Relaxed crystal structures

Y2Mn3Fe (R-3m), relaxed in r2SCAN:
{"group": "R-3m", "cell": {"a": 5.477, "c": 13.41}, "sites": [["Y", "6c", 0, 0, 0.3738], ["Mn", "9d", 0.5, 0, 0.5], ["Fe", "3a", 0, 0, 0]]}

Mn4FeTe5 (R-3m), relaxed in r2SCAN:
{"group": "R-3m", "cell": {"a": 4.135, "c": 48.923}, "sites": [["Fe", "3a", 0, 0, 0], ["Mn", "6c", 0, 0, 0.0645], ["Mn", "6c", 0, 0, 0.1322], ["Te", "6c", 0, 0, 0.3645], ["Te", "6c", 0, 0, 0.2352], ["Te", "3b", 0, 0, 0.5]]}

Mn5FeAs4 (C2/m), relaxed in r2SCAN:
{"group": "C2/m", "cell": {"a": 12.948, "b": 3.719, "c": 8.923, "beta": 131.01}, "sites": [["Mn", "4i", 0.3061, 0, 0.6804], ["Mn", "4i", 0.3909, 0, 0.0827], ["Mn", "2d", 0, 0.5, 0.5], ["Fe", "2a", 0, 0, 0], ["As", "4i", 0.062, 0, 0.3459], ["As", "4i", 0.2482, 0, 0.1816]]}

Mn3As2 (Ibam), relaxed in r2SCAN:
{"group": "Ibam", "cell": {"a": 5.98, "b": 11.624, "c": 5.988}, "sites": [["Mn", "4a", 0, 0, 0.25], ["Mn", "8g", 0, 0.2603, 0.25], ["As", "8j", 0.2345, 0.1285, 0]]}

Mn5FeAs4 (P-4m2), relaxed in r2SCAN:
{"group": "P-4m2", "cell": {"a": 4.157, "c": 11.504}, "sites": [["Fe", "1a", 0, 0, 0], ["Mn", "1c", 0.5, 0.5, 0.5], ["Mn", "2e", 0, 0, 0.2406], ["Mn", "2f", 0.5, 0.5, 0.2394], ["As", "2g", 0, 0.5, 0.1133], ["As", "2g", 0, 0.5, 0.6327]]}

Mn5FeAs4 (I222), relaxed in r2SCAN:
{"group": "I222", "cell": {"a": 5.979, "b": 11.346, "c": 5.966}, "sites": [["Fe", "2a", 0, 0, 0], ["Mn", "2c", 0, 0, 0.5], ["Mn", "4g", 0, 0.258, 0], ["Mn", "4h", 0.5, 0.2375, 0], ["As", "8k", 0.2349, 0.1255, 0.2482]]}

Mn4FeAs4 (I4/m), relaxed in r2SCAN:
{"group": "I4/m", "cell": {"a": 9.322, "c": 3.483}, "sites": [["Fe", "2a", 0, 0, 0], ["Mn", "8h", 0.3024, 0.3794, 0], ["As", "8h", 0.0585, 0.2659, 0]]}

Mn2FeB4 (Immm), relaxed in r2SCAN:
{"group": "Immm", "cell": {"a": 3.03, "b": 12.794, "c": 2.953}, "sites": [["Fe", "2c", 0.5, 0.5, 0], ["Mn", "4g", 0, 0.1861, 0], ["B", "4g", 0, 0.3584, 0], ["B", "4h", 0, 0.4337, 0.5]]}

MnFeSi2 (P21), relaxed in r2SCAN:
{"group": "P2_1", "cell": {"a": 8.993, "b": 4.49, "c": 4.494, "beta": 90.15}, "sites": [["Mn", "2a", 0.0701, 0.137, 0.8926], ["Mn", "2a", 0.1824, 0.8647, 0.3868], ["Fe", "2a", 0.5716, 0.1471, 0.8867], ["Fe", "2a", 0.6799, 0.8649, 0.3911], ["Si", "2a", 0.4266, 0.8515, 0.599], ["Si", "2a", 0.9213, 0.8454, 0.5945], ["Si", "2a", 0.334, 0.1624, 0.0902], ["Si", "2a", 0.8231, 0.1529, 0.099]]}

MnFeSi2 (Fm-3m), relaxed in r2SCAN:
{"group": "Fm-3m", "cell": {"a": 5.49}, "sites": [["Mn", "4a", 0, 0, 0], ["Fe", "4b", 0.5, 0.5, 0.5], ["Si", "8c", 0.25, 0.25, 0.25]]}
